Relaxed structures from a DFT study of an O vacancy near the interface of SiO2 on the polar faces of 4H-SiC

They can include metastable forms and reference structures, such as a clean host or a free molecule. Learned potentials proposed many of the starting structures, and made any amorphous part.

A periodic cell (C91H8O62Si120, charge -1, net moment 1 μB), relaxed in r2SCAN:
281
Lattice="11.0972 0 0 -0.4268 11.089 0 -0.8096 0.6209 25.9901" pbc="T T T"
C 4.059 4.633 0.525
C 4.923 1.628 0.636
C 10.84 0.119 0.749
C 1.89 2.371 0.731
C 9.996 3.056 0.729
C 6.147 6.856 0.705
C 3.159 7.621 0.651
C 8.267 9.026 0.701
C 2.307 10.558 0.746
C 7.939 1.03 0.758
C 7.025 3.885 0.785
C 9.192 6.053 0.794
C 0.176 8.293 0.805
C 5.294 9.809 0.783
C 1.043 5.334 0.934
Si 3.554 2.873 1.196
Si 2.777 5.854 1.216
Si 1.47 0.727 1.33
Si 0.654 3.549 1.267
Si 5.729 5.119 1.303
Si 7.855 7.313 1.335
Si 4.869 8.083 1.336
Si 1.885 8.829 1.345
Si 7.021 10.317 1.276
Si 4.018 11.043 1.346
Si 6.574 2.171 1.353
Si 8.741 4.309 1.375
Si -0.214 6.578 1.424
Si 9.981 9.511 1.368
Si 9.632 1.373 1.472
C 6.588 2.153 3.242
C 3.629 2.9 3.168
C 0.608 3.619 3.232
C 5.732 5.113 3.206
C 2.777 5.851 3.17
C 7.876 7.318 3.227
C 4.878 8.074 3.224
C 1.901 8.807 3.237
C 7.029 10.311 3.195
C 4.029 11.036 3.235
C 1.462 0.66 3.252
C 9.6 1.396 3.315
C 8.735 4.357 3.255
C -0.23 6.584 3.294
C 9.995 9.527 3.256
Si 3.174 1.185 3.839
Si 5.301 3.387 3.843
Si 2.335 4.118 3.803
Si 7.442 5.592 3.847
Si 4.46 6.343 3.841
Si 1.496 7.072 3.85
Si 6.592 8.571 3.831
Si 6.162 0.431 3.854
Si 0.217 1.906 3.891
Si 8.297 2.635 3.878
Si 10.452 4.843 3.872
Si 9.58 7.81 3.882
Si 3.603 9.31 3.86
Si 0.616 10.036 3.871
Si 8.726 10.76 3.885
C 2.34 4.125 5.734
C 7.444 5.598 5.747
C 4.461 6.346 5.746
C 6.591 8.567 5.738
C 6.167 0.419 5.755
C 3.183 1.173 5.758
C 0.199 1.901 5.785
C 8.297 2.634 5.768
C 5.314 3.385 5.753
C 10.441 4.853 5.767
C 1.492 7.075 5.753
C 9.581 7.812 5.773
C 3.606 9.305 5.763
C 0.618 10.029 5.777
C 8.723 10.76 5.775
Si 1.479 0.672 6.392
Si 9.581 1.401 6.377
Si 6.586 2.141 6.373
Si 3.61 2.894 6.379
Si 0.638 3.631 6.371
Si 8.73 4.364 6.367
Si 5.733 5.112 6.364
Si 2.762 5.843 6.377
Si -0.219 6.58 6.366
Si 7.865 7.329 6.361
Si 4.885 8.07 6.372
Si 1.904 8.8 6.386
Si 10.009 9.536 6.394
Si 7.015 10.281 6.389
Si 4.033 11.029 6.385
C 7.861 7.335 8.244
C 1.478 0.674 8.293
C 9.577 1.395 8.259
C 6.582 2.129 8.265
C 3.613 2.889 8.289
C 0.643 3.631 8.261
C 8.731 4.36 8.254
C 5.729 5.114 8.254
C 2.759 5.844 8.285
C -0.214 6.585 8.251
C 4.887 8.069 8.274
C 1.906 8.8 8.285
C 10.009 9.539 8.286
C 7.014 10.283 8.289
C 4.034 11.024 8.291
Si 6.993 3.86 8.842
Si 9.162 6.117 8.83
Si 7.875 0.921 8.915
Si 4.882 1.655 8.938
Si 1.909 2.405 8.923
Si 10.039 3.11 8.851
Si 4.033 4.611 8.919
Si 1.052 5.349 8.91
Si 6.164 6.835 8.893
Si 3.187 7.569 8.918
Si 0.197 8.304 8.902
Si 8.296 9.049 8.905
Si 5.308 9.789 8.923
Si 2.33 10.527 8.915
Si -0.664 11.27 8.908
C 10.05 3.098 10.719
C 6.984 3.851 10.698
C 9.161 6.122 10.684
C 7.878 0.925 10.833
C 1.907 2.412 10.837
C 4.037 4.612 10.833
C 1.05 5.346 10.828
C 6.165 6.833 10.795
C 3.192 7.571 10.831
C 0.192 8.299 10.799
C 8.295 9.048 10.806
C 5.309 9.787 10.834
C 2.325 10.527 10.81
C -0.669 11.277 10.806
C 4.88 1.653 10.875
Si 8.732 4.357 11.112
Si 1.471 0.678 11.416
Si 5.77 5.095 11.398
Si -0.258 6.564 11.405
Si 7.881 7.302 11.397
Si 1.896 8.802 11.426
Si 10.012 9.546 11.404
Si 7.02 10.282 11.447
Si 9.587 1.428 11.458
Si 6.605 2.166 11.457
Si 3.6 2.903 11.505
Si 0.603 3.624 11.462
Si 2.763 5.846 11.462
Si 4.9 8.063 11.47
Si 4.02 11.001 11.483
C 8.738 4.341 12.838
C 1.475 0.679 13.278
C 5.814 5.082 13.283
C -0.286 6.536 13.312
C 7.9 7.273 13.298
C 1.877 8.799 13.306
C 10.015 9.561 13.279
C 7.02 10.281 13.34
C 9.583 1.454 13.444
C 6.619 2.177 13.396
C 0.564 3.628 13.423
C 2.782 5.861 13.373
C 4.918 8.057 13.418
C 4.017 10.982 13.409
C 3.582 2.922 13.475
Si 7.635 5.44 13.812
Si 8.354 2.881 13.896
Si 10.194 4.795 13.865
Si 4.553 6.301 13.935
Si 1.419 7.075 13.909
Si 9.595 7.817 13.862
Si 0.616 10.047 13.898
Si 8.728 10.78 13.943
Si 6.166 0.428 13.973
Si 3.162 1.148 13.974
Si 0.225 1.876 14.005
Si 5.347 3.414 13.974
Si 6.661 8.529 13.977
Si 3.556 9.218 14.043
Si 2.246 4.196 14.055
C 8.718 4.409 15.164
H 1.259 7.15 15.357
O 9.537 7.95 15.495
O 0.669 10.213 15.548
O 6.046 0.423 15.59
O 2.957 1.026 15.609
O 5.511 3.625 15.609
O 4.791 6.166 15.568
O 6.986 8.566 15.613
O 8.732 10.523 15.579
O 0.43 1.662 15.67
O 1.994 4.479 15.676
O 3.33 8.945 15.665
Si 8.485 9.011 16.147
Si 1.53 0.545 16.237
H 8.697 4.449 16.25
Si 5.188 4.915 16.533
H 10.397 1.753 17.094
Si 2.402 5.132 17.112
O 2.446 6.748 17.106
Si 3.082 8.245 17.123
Si 6.215 0.74 17.15
O 7.443 1.777 17.305
O 3.883 4.569 17.424
O 6.277 5.286 17.664
O 8.754 8.959 17.715
O 4.88 1.449 17.752
O 4.544 8.174 17.799
O 1.219 11.5 17.839
O 10.008 1.521 17.95
O 6.077 10.401 17.875
O 2.092 9.103 18.076
O 1.506 4.585 18.343
Si 8.595 2.136 18.383
O 8.707 3.759 18.517
O 8.944 6.471 18.686
Si 5.578 9.064 18.652
Si 8.394 7.978 18.947
Si 1.477 10.321 18.954
O 6.782 8.065 19.059
Si 4.561 2.21 19.154
O 3.003 2.609 19.288
Si 5.887 5.033 19.26
O 5.505 3.474 19.41
Si 8.702 5.067 19.478
Si 1.887 3.704 19.667
H 4.831 5.92 19.736
O 0.069 10 19.666
O 8.144 1.415 19.76
O 4.849 9.551 19.993
O 7.232 5.231 20.14
O 0.533 2.979 20.181
O 2.506 10.671 20.174
O 4.974 1.156 20.297
O 9.064 8.56 20.282
O 9.811 4.855 20.623
Si 4.055 10.763 20.689
Si -1 9.671 20.837
O 2.422 4.651 20.897
Si 8.656 1.141 21.268
Si -0.518 3.579 21.275
O 9.246 10.964 21.302
O 9.511 2.458 21.682
O 1.008 6.674 21.779
O -0.231 9.01 22.099
O 7.34 0.907 22.192
Si 1.628 5.231 22.202
O 4.506 10.667 22.238
O 0.39 4.186 22.486
Si 0.131 7.598 22.785
O 9.851 6.789 23.138
Si 5.616 11.529 23.076
O 2.487 5.497 23.541
O 5.242 1.611 23.802
O 8.554 4.407 24.015
O 1.056 7.809 24.113
O 4.073 3.696 24.221
O 2.681 1.5 24.297
O 9.648 2.014 24.265
Si 9.447 5.766 24.338
O 5.046 5.985 24.312
O 3.881 8.161 24.283
O 6.646 8.24 24.291
O 2.261 10.042 24.309
O 8.696 10.367 24.332
O 6.147 10.649 24.305
O -0.029 11.289 24.307
Si 3.648 5.164 24.639
Si 4.072 2.195 24.743
Si 5.282 7.506 24.831
Si 2.373 8.511 24.79
Si 7.304 9.667 24.842
H -0.375 5.295 24.89
Si 1.47 11.316 24.893
Si 9.606 11.647 24.88
Si 8.695 3.102 25.012
O 7.367 2.119 25.343
O 8.585 6.727 25.338
H 6.234 4.495 25.68
H -0.652 8.87 25.699
H 4.45 10.433 25.68

A periodic cell (C91H8O62Si120, charge +1, net moment 1 μB), relaxed in HSE06:
281
Lattice="11.0972 0 0 -0.4268 11.089 0 -0.8096 0.6209 25.9901" pbc="T T T"
C 4.06 4.64 0.521
C 4.929 1.635 0.652
C 1.887 2.385 0.739
C 9.993 3.074 0.737
C 6.144 6.869 0.714
C 3.163 7.633 0.651
C 8.262 9.041 0.71
C 10.84 0.129 0.762
C 7.943 1.04 0.761
C 7.022 3.893 0.788
C 9.172 6.067 0.833
C 0.173 8.308 0.804
C 5.295 9.822 0.789
C 2.309 10.565 0.756
C 1.025 5.349 0.881
Si 3.625 2.901 1.244
Si 2.778 5.869 1.216
Si 0.607 3.598 1.322
Si 5.73 5.134 1.316
Si 7.017 10.328 1.299
Si 1.455 0.67 1.382
Si 6.58 2.177 1.375
Si 8.72 4.316 1.407
Si -0.218 6.605 1.435
Si 7.835 7.34 1.361
Si 4.869 8.097 1.353
Si 1.887 8.831 1.361
Si 9.972 9.516 1.387
Si 4.025 11.048 1.371
Si 9.624 1.372 1.502
C 6.586 2.159 3.248
C 3.616 2.905 3.161
C 0.614 3.626 3.224
C 5.727 5.12 3.205
C 2.768 5.858 3.155
C 7.873 7.327 3.233
C 4.876 8.082 3.227
C 1.9 8.816 3.238
C 7.028 10.32 3.202
C 4.028 11.043 3.244
C 1.464 0.679 3.254
C 9.598 1.405 3.326
C 8.732 4.363 3.262
C -0.23 6.589 3.289
C 9.994 9.536 3.259
Si 2.338 4.136 3.819
Si 4.456 6.354 3.848
Si 6.588 8.581 3.848
Si 6.162 0.436 3.873
Si 3.18 1.187 3.861
Si 0.209 1.911 3.911
Si 8.291 2.641 3.899
Si 5.303 3.395 3.855
Si 10.445 4.855 3.886
Si 7.435 5.602 3.863
Si 1.496 7.083 3.86
Si 9.576 7.819 3.895
Si 3.602 9.316 3.876
Si 0.614 10.038 3.886
Si 8.722 10.764 3.904
C 5.308 3.389 5.746
C 2.338 4.132 5.726
C 7.441 5.603 5.745
C 4.455 6.352 5.738
C 1.49 7.082 5.747
C 6.588 8.573 5.738
C 6.165 0.424 5.756
C 3.181 1.18 5.757
C 0.199 1.909 5.783
C 8.293 2.64 5.77
C 10.442 4.857 5.76
C 9.581 7.817 5.769
C 3.604 9.311 5.762
C 0.618 10.039 5.772
C 8.721 10.766 5.776
Si 1.478 0.678 6.403
Si 9.577 1.405 6.386
Si 6.581 2.144 6.382
Si 3.608 2.9 6.389
Si 0.638 3.637 6.38
Si 8.727 4.369 6.374
Si 5.728 5.118 6.368
Si 2.76 5.85 6.384
Si -0.219 6.586 6.371
Si 7.862 7.335 6.367
Si 4.883 8.076 6.38
Si 1.904 8.807 6.393
Si 10.008 9.541 6.402
Si 7.013 10.286 6.4
Si 4.032 11.034 6.396
C 8.73 4.364 8.246
C 5.725 5.119 8.244
C -0.214 6.588 8.242
C 7.86 7.34 8.236
C 1.476 0.678 8.287
C 9.576 1.399 8.253
C 6.579 2.133 8.258
C 3.611 2.893 8.282
C 0.643 3.635 8.253
C 2.757 5.848 8.276
C 4.885 8.072 8.267
C 1.904 8.804 8.277
C 10.009 9.543 8.279
C 7.012 10.287 8.285
C 4.032 11.029 8.286
Si 10.039 3.112 8.849
Si 6.99 3.864 8.836
Si 9.161 6.122 8.825
Si 7.873 0.925 8.917
Si 4.88 1.659 8.942
Si 1.907 2.408 8.925
Si 4.032 4.614 8.919
Si 1.051 5.353 8.911
Si 6.162 6.838 8.891
Si 3.186 7.572 8.917
Si 0.195 8.307 8.901
Si 8.294 9.053 8.904
Si 5.306 9.792 8.925
Si 2.329 10.53 8.916
Si -0.666 11.274 8.908
C 10.052 3.098 10.705
C 6.982 3.852 10.683
C 9.161 6.125 10.669
C 7.877 0.927 10.822
C 1.906 2.414 10.827
C 4.036 4.613 10.821
C 1.05 5.346 10.816
C 6.164 6.835 10.783
C 3.191 7.572 10.818
C 0.192 8.299 10.787
C 8.293 9.05 10.794
C 5.307 9.789 10.824
C 2.325 10.529 10.8
C -0.67 11.279 10.795
C 4.878 1.655 10.865
Si 8.731 4.358 11.09
Si 1.47 0.68 11.407
Si 6.604 2.168 11.449
Si 5.77 5.097 11.387
Si -0.259 6.564 11.395
Si 7.881 7.303 11.386
Si 1.895 8.803 11.416
Si 10.011 9.547 11.393
Si 7.019 10.284 11.439
Si 9.585 1.43 11.453
Si 3.599 2.905 11.5
Si 0.602 3.625 11.456
Si 2.763 5.847 11.453
Si 4.899 8.064 11.464
Si 4.019 11.003 11.479
C 8.738 4.339 12.812
C 1.473 0.679 13.263
C 5.816 5.082 13.265
C -0.286 6.532 13.292
C 7.9 7.27 13.279
C 1.876 8.797 13.288
C 10.014 9.559 13.26
C 7.018 10.281 13.325
C 9.58 1.454 13.427
C 6.619 2.179 13.378
C 0.562 3.627 13.407
C 2.783 5.86 13.356
C 4.918 8.056 13.403
C 4.016 10.982 13.4
C 3.58 2.922 13.46
Si 10.192 4.794 13.841
Si 7.637 5.437 13.788
Si 9.595 7.814 13.84
Si 8.354 2.883 13.87
Si 4.554 6.298 13.919
Si 1.419 7.072 13.89
Si 0.615 10.046 13.878
Si 8.727 10.775 13.927
Si 6.167 0.43 13.96
Si 3.158 1.148 13.962
Si 0.221 1.874 13.991
Si 5.347 3.415 13.956
Si 2.245 4.196 14.038
Si 6.663 8.527 13.957
Si 3.553 9.216 14.029
C 8.718 4.408 15.128
H 1.258 7.144 15.338
O 4.793 6.159 15.549
O 9.541 7.942 15.47
O 0.666 10.208 15.523
O 6.059 0.439 15.577
O 2.945 1.025 15.593
O 5.511 3.626 15.588
O 6.993 8.56 15.588
O 3.323 8.937 15.647
O 8.735 10.511 15.558
O 0.419 1.652 15.652
O 1.993 4.478 15.657
Si 8.49 8.999 16.118
Si 1.52 0.537 16.213
H 8.701 4.448 16.213
Si 5.184 4.911 16.513
Si 6.214 0.741 17.137
H 10.393 1.742 17.079
Si 2.401 5.132 17.087
O 2.438 6.745 17.083
Si 3.071 8.239 17.101
O 7.444 1.767 17.322
O 3.88 4.569 17.405
O 4.884 1.454 17.742
O 6.268 5.268 17.654
O 8.755 8.933 17.689
O 4.524 8.182 17.793
O 1.201 11.477 17.818
O 10.016 1.534 17.944
O 6.061 10.4 17.86
O 2.071 9.083 18.058
O 1.514 4.593 18.332
Si 8.603 2.134 18.378
O 8.71 3.755 18.532
Si 5.571 9.062 18.631
O 8.941 6.459 18.711
Si 8.382 7.969 18.921
Si 1.471 10.305 18.927
O 6.774 8.063 19.038
Si 4.549 2.208 19.136
Si 5.861 5.031 19.242
O 2.985 2.59 19.272
O 5.469 3.48 19.422
Si 8.676 5.057 19.485
Si 1.887 3.698 19.637
H 4.816 5.932 19.719
O 0.079 9.985 19.684
O 8.174 1.422 19.771
O 4.865 9.548 19.988
O 7.203 5.223 20.138
O 2.506 10.65 20.147
O 0.522 3.006 20.174
O 4.957 1.156 20.284
O 9.044 8.557 20.265
O 9.752 4.838 20.676
Si 4.051 10.757 20.653
Si 10.08 9.658 20.814
O 2.435 4.619 20.892
Si 8.668 1.131 21.268
Si -0.525 3.572 21.273
O 9.241 10.941 21.323
O 9.541 2.428 21.722
O 1.058 6.657 21.777
O -0.283 8.959 22.102
O 7.348 0.915 22.205
Si 1.653 5.193 22.185
O 4.496 10.671 22.213
O 0.389 4.189 22.493
Si 0.23 7.608 22.765
Si 5.608 11.514 23.044
O 9.996 6.686 23.22
O 2.493 5.452 23.548
O 5.229 1.567 23.828
O 8.62 4.385 24.015
O 1.109 7.834 24.102
O 4.134 3.699 24.249
Si 9.116 5.872 24.203
O 9.703 2.035 24.312
O 5.063 6.002 24.317
O 3.908 8.184 24.289
O 6.689 8.219 24.32
O 2.298 10.073 24.319
O 6.134 10.621 24.276
O -0.018 11.291 24.332
O 2.645 1.56 24.366
O 8.695 10.378 24.354
Si 3.675 5.165 24.63
Si 4.089 2.195 24.757
Si 5.291 7.523 24.844
Si 2.411 8.542 24.798
Si 7.294 9.685 24.851
Si 1.484 11.32 24.906
Si 9.615 11.635 24.895
Si 8.712 3.063 25.061
O 7.386 2.108 25.359
O 8.578 6.726 25.382
H 1.031 2.983 25.633
H 6.222 4.49 25.685
H -0.647 8.893 25.7
H 4.462 10.451 25.687

A periodic cell (C91H8O62Si120), relaxed in HSE06:
281
Lattice="11.0972 0 0 -0.4268 11.089 0 -0.8096 0.6209 25.9901" pbc="T T T"
C 4.04 4.644 0.491
C 0.852 5.322 0.521
C 3.177 7.651 0.611
C 7.97 1.061 0.735
C 4.934 1.647 0.661
C 6.161 6.871 0.724
C 8.28 9.041 0.726
C 10.855 0.116 0.792
C 1.877 2.406 0.766
C 7.023 3.902 0.791
C 0.187 8.295 0.825
C 5.311 9.83 0.8
C 2.321 10.59 0.778
C 9.998 3.036 0.869
C 9.17 6.075 0.867
Si 2.678 5.862 1.065
Si 3.622 2.911 1.239
Si 0.59 3.629 1.339
Si 5.721 5.141 1.301
Si 4.88 8.095 1.347
Si 1.9 8.839 1.344
Si 7.04 10.338 1.284
Si 1.457 0.684 1.401
Si 6.599 2.185 1.359
Si 8.72 4.323 1.432
Si -0.231 6.584 1.447
Si 7.853 7.333 1.375
Si 9.986 9.505 1.403
Si 4.039 11.058 1.379
Si 9.625 1.356 1.537
C 2.728 5.855 3.071
C 6.593 2.159 3.244
C 3.617 2.911 3.163
C 0.617 3.641 3.234
C 5.718 5.119 3.198
C 4.875 8.083 3.224
C 1.906 8.82 3.232
C 7.035 10.322 3.203
C 1.467 0.684 3.272
C 8.724 4.362 3.293
C -0.22 6.582 3.298
C 7.872 7.329 3.252
C 9.999 9.529 3.277
C 4.035 11.049 3.253
C 9.597 1.388 3.361
Si 5.305 3.395 3.845
Si 2.334 4.146 3.803
Si 4.429 6.348 3.802
Si 1.497 7.082 3.843
Si 6.588 8.581 3.844
Si 6.171 0.438 3.87
Si 3.184 1.192 3.862
Si 0.209 1.919 3.914
Si 8.293 2.638 3.907
Si 10.442 4.856 3.895
Si 7.428 5.604 3.865
Si 9.581 7.81 3.897
Si 3.604 9.318 3.869
Si 0.618 10.038 3.886
Si 8.724 10.754 3.918
C 5.31 3.387 5.743
C 2.341 4.137 5.721
C 4.443 6.35 5.714
C 1.494 7.082 5.741
C 6.586 8.574 5.74
C 6.168 0.424 5.759
C 3.183 1.183 5.761
C 0.2 1.912 5.79
C 8.292 2.637 5.781
C 10.441 4.856 5.771
C 7.435 5.604 5.752
C 9.583 7.813 5.776
C 3.605 9.313 5.761
C 0.62 10.038 5.778
C 8.722 10.758 5.792
Si 1.48 0.679 6.401
Si 9.578 1.403 6.387
Si 6.581 2.144 6.381
Si 3.609 2.903 6.382
Si 0.64 3.639 6.378
Si 8.724 4.368 6.374
Si 5.721 5.119 6.356
Si 2.759 5.852 6.377
Si -0.215 6.585 6.369
Si 7.861 7.335 6.364
Si 4.879 8.072 6.366
Si 1.906 8.805 6.388
Si 10.01 9.537 6.404
Si 7.012 10.284 6.402
Si 4.035 11.034 6.391
C 8.729 4.365 8.249
C 5.721 5.119 8.239
C -0.212 6.588 8.244
C 7.86 7.34 8.238
C 1.477 0.678 8.29
C 9.577 1.397 8.257
C 6.577 2.133 8.261
C 3.611 2.893 8.281
C 0.645 3.636 8.255
C 2.757 5.848 8.275
C 4.884 8.069 8.261
C 1.906 8.803 8.277
C 10.011 9.541 8.285
C 7.011 10.287 8.29
C 4.032 11.028 8.286
Si 10.04 3.112 8.847
Si 6.988 3.865 8.832
Si 9.162 6.122 8.822
Si 7.873 0.925 8.915
Si 4.879 1.659 8.939
Si 1.908 2.408 8.922
Si 4.031 4.615 8.915
Si 1.052 5.352 8.908
Si 6.161 6.838 8.886
Si 3.187 7.571 8.913
Si 0.197 8.306 8.9
Si 8.295 9.052 8.903
Si 5.305 9.79 8.921
Si 2.329 10.529 8.913
Si -0.665 11.273 8.908
C 10.052 3.097 10.706
C 6.981 3.853 10.681
C 9.161 6.125 10.669
C 7.877 0.927 10.823
C 1.906 2.413 10.827
C 4.036 4.612 10.82
C 1.051 5.346 10.816
C 6.163 6.835 10.781
C 3.191 7.571 10.817
C 0.193 8.299 10.788
C 8.294 9.049 10.795
C 5.307 9.788 10.824
C 2.326 10.528 10.801
C -0.669 11.278 10.797
C 4.877 1.654 10.866
Si 8.731 4.358 11.087
Si 1.47 0.679 11.406
Si 6.604 2.169 11.447
Si 5.769 5.097 11.384
Si 2.763 5.847 11.45
Si -0.259 6.564 11.393
Si 7.88 7.302 11.383
Si 1.896 8.803 11.415
Si 10.012 9.546 11.392
Si 7.018 10.284 11.437
Si 9.586 1.429 11.452
Si 3.599 2.904 11.498
Si 0.602 3.624 11.454
Si 4.899 8.064 11.461
Si 4.02 11.002 11.479
C 8.738 4.339 12.81
C 1.474 0.678 13.263
C 5.816 5.082 13.263
C -0.286 6.531 13.291
C 7.899 7.269 13.277
C 1.877 8.797 13.288
C 10.015 9.558 13.26
C 7.019 10.28 13.325
C 9.581 1.453 13.428
C 6.619 2.179 13.376
C 0.561 3.626 13.405
C 2.783 5.86 13.353
C 4.918 8.056 13.402
C 4.018 10.981 13.403
C 3.58 2.922 13.459
Si 10.192 4.792 13.839
Si 7.637 5.436 13.786
Si 9.595 7.813 13.838
Si 8.354 2.882 13.869
Si 4.554 6.298 13.917
Si 1.419 7.072 13.889
Si 0.616 10.045 13.878
Si 8.728 10.773 13.927
Si 6.17 0.431 13.962
Si 3.158 1.147 13.963
Si 0.223 1.872 13.991
Si 5.347 3.415 13.955
Si 2.244 4.197 14.035
Si 6.663 8.526 13.955
Si 3.554 9.214 14.031
C 8.718 4.407 15.127
H 1.259 7.143 15.336
O 4.794 6.159 15.545
O 9.54 7.938 15.468
O 0.666 10.207 15.523
O 6.073 0.447 15.578
O 2.945 1.022 15.594
O 5.512 3.627 15.585
O 1.989 4.482 15.65
O 6.993 8.556 15.585
O 3.322 8.937 15.649
O 8.735 10.505 15.557
O 0.423 1.651 15.652
Si 8.489 8.995 16.121
Si 1.521 0.534 16.219
H 8.7 4.447 16.212
Si 5.183 4.911 16.512
Si 6.22 0.741 17.144
H 10.39 1.757 17.077
Si 2.396 5.131 17.084
O 2.437 6.745 17.08
Si 3.07 8.24 17.107
O 7.446 1.766 17.344
O 3.875 4.569 17.395
O 6.266 5.268 17.649
O 4.882 1.449 17.735
O 8.755 8.925 17.688
O 4.526 8.181 17.792
O 1.204 11.469 17.821
O 10.018 1.534 17.939
O 6.065 10.395 17.854
O 2.074 9.083 18.064
O 1.502 4.582 18.314
Si 8.612 2.137 18.398
O 8.716 3.757 18.536
Si 5.573 9.061 18.633
O 8.941 6.461 18.721
Si 8.385 7.971 18.932
Si 1.473 10.302 18.943
O 6.774 8.059 19.033
Si 4.54 2.206 19.128
O 2.974 2.58 19.246
Si 5.865 5.03 19.242
O 5.458 3.48 19.405
Si 8.685 5.057 19.503
Si 1.877 3.691 19.628
H 4.82 5.934 19.711
O 0.081 9.986 19.694
O 8.199 1.421 19.79
O 4.867 9.552 19.984
O 7.203 5.213 20.134
O 0.512 3.007 20.164
O 2.515 10.649 20.155
O 4.954 1.161 20.278
O 9.037 8.579 20.263
O 9.766 4.841 20.677
Si 4.064 10.761 20.664
Si 10.093 9.647 20.842
O 2.458 4.62 20.853
Si 8.69 1.135 21.295
Si -0.514 3.582 21.293
O 9.261 10.943 21.345
O 9.553 2.436 21.746
O 1.093 6.664 21.735
O -0.267 8.931 22.099
O 7.358 0.925 22.215
Si 1.678 5.205 22.151
O 4.53 10.677 22.212
O 0.448 4.176 22.468
Si 0.342 7.624 22.798
Si 5.635 11.507 23.074
O 2.525 5.436 23.514
O -0.758 6.737 23.577
O 5.223 1.526 23.873
O 1.397 7.988 23.949
O 4.215 3.715 24.246
O 9.261 4.494 24.319
O 5.052 6.043 24.311
O 6.766 8.213 24.338
O 4.072 8.329 24.302
O 6.191 10.617 24.288
O 2.61 1.665 24.395
O 9.798 2.013 24.354
O 2.475 10.228 24.375
O 8.744 10.364 24.371
O 0.027 11.232 24.363
Si 3.695 5.17 24.609
Si 4.096 2.22 24.768
Si 2.573 8.672 24.778
Si 9.928 5.905 24.884
Si 5.374 7.535 24.853
Si 7.349 9.666 24.862
Si 1.52 11.381 24.932
Si 9.658 11.613 24.923
Si 8.895 3.121 25.128
O 7.499 2.164 25.355
O 8.617 6.717 25.442
H 1.013 3.011 25.66
H 6.264 4.507 25.688
H -0.652 8.871 25.721
H 4.483 10.471 25.698
